Relaxed crystal structures

Ni2Sn3O8 (R-3m), relaxed in r2SCAN+U:
{"group": "R-3m", "cell": {"a": 6.26, "c": 14.517}, "sites": [["Ni", "3a", 0, 0, 0], ["Ni", "3b", 0, 0, 0.5], ["Sn", "9d", 0.5, 0, 0.5], ["O", "6c", 0, 0, 0.2383], ["O", "18h", 0.1573, 0.8427, 0.0917]]}

Ni3SnTeO8 (R-3m), relaxed in r2SCAN+U:
{"group": "R-3m", "cell": {"a": 5.988, "c": 15.036}, "sites": [["Sn", "3a", 0, 0, 0], ["Te", "3b", 0, 0, 0.5], ["Ni", "9d", 0.5, 0, 0.5], ["O", "6c", 0, 0, 0.224], ["O", "18h", 0.1565, 0.8435, 0.0892]]}

KNi3TeO8 (R-3), relaxed in r2SCAN+U:
{"group": "R-3", "cell": {"a": 5.858, "c": 19.269}, "sites": [["K", "3a", 0, 0, 0], ["Ni", "9d", 0.5, 0, 0.5], ["Te", "3b", 0, 0, 0.5], ["O", "6c", 0, 0, 0.2098], ["O", "18f", 0.0133, 0.4818, 0.2209]]}

HgNi3SbO8 (R-3m), relaxed in r2SCAN+U:
{"group": "R-3m", "cell": {"a": 5.877, "c": 18.603}, "sites": [["Hg", "3a", 0, 0, 0], ["Sb", "3b", 0, 0, 0.5], ["Ni", "9d", 0.5, 0, 0.5], ["O", "6c", 0, 0, 0.1061], ["O", "18h", 0.1598, 0.8402, 0.2179]]}

HgNi3SbO8 (R-3m), relaxed in HSEsol:
{"group": "R-3m", "cell": {"a": 5.796, "c": 18.554}, "sites": [["Hg", "3a", 0, 0, 0], ["Sb", "3b", 0, 0, 0.5], ["Ni", "9d", 0.5, 0, 0.5], ["O", "6c", 0, 0, 0.1052], ["O", "18h", 0.158, 0.842, 0.2164]]}

Cd3Ni2SnO7 (R-3m), relaxed in r2SCAN+U:
{"group": "R-3m", "cell": {"a": 9.08, "c": 8.979}, "sites": [["Sn", "3a", 0, 0, 0], ["O", "3b", 0, 0, 0.5], ["Cd", "9d", 0.5, 0, 0.5], ["Ni", "6c", 0, 0, 0.306], ["O", "18h", 0.0998, 0.9002, 0.1498]]}

NaNi2In3O7 (R-3m), relaxed in r2SCAN+U:
{"group": "R-3m", "cell": {"a": 8.376, "c": 9.09}, "sites": [["Na", "3a", 0, 0, 0], ["O", "3b", 0, 0, 0.5], ["In", "9d", 0.5, 0, 0.5], ["Ni", "6c", 0, 0, 0.3102], ["O", "18h", 0.1112, 0.8888, 0.1681]]}

LiNi2Ga3O7 (C2/m), relaxed in r2SCAN+U:
{"group": "C2/m", "cell": {"a": 9.383, "b": 6.246, "c": 5.222, "beta": 105.99}, "sites": [["Li", "2a", 0, 0, 0], ["Ni", "4i", 0.3073, 0, 0.5417], ["Ga", "2c", 0, 0, 0.5], ["Ga", "4e", 0.25, 0.25, 0], ["O", "2d", 0, 0.5, 0.5], ["O", "4i", 0.1457, 0, 0.7908], ["O", "8j", 0.1533, 0.2126, 0.2502]]}
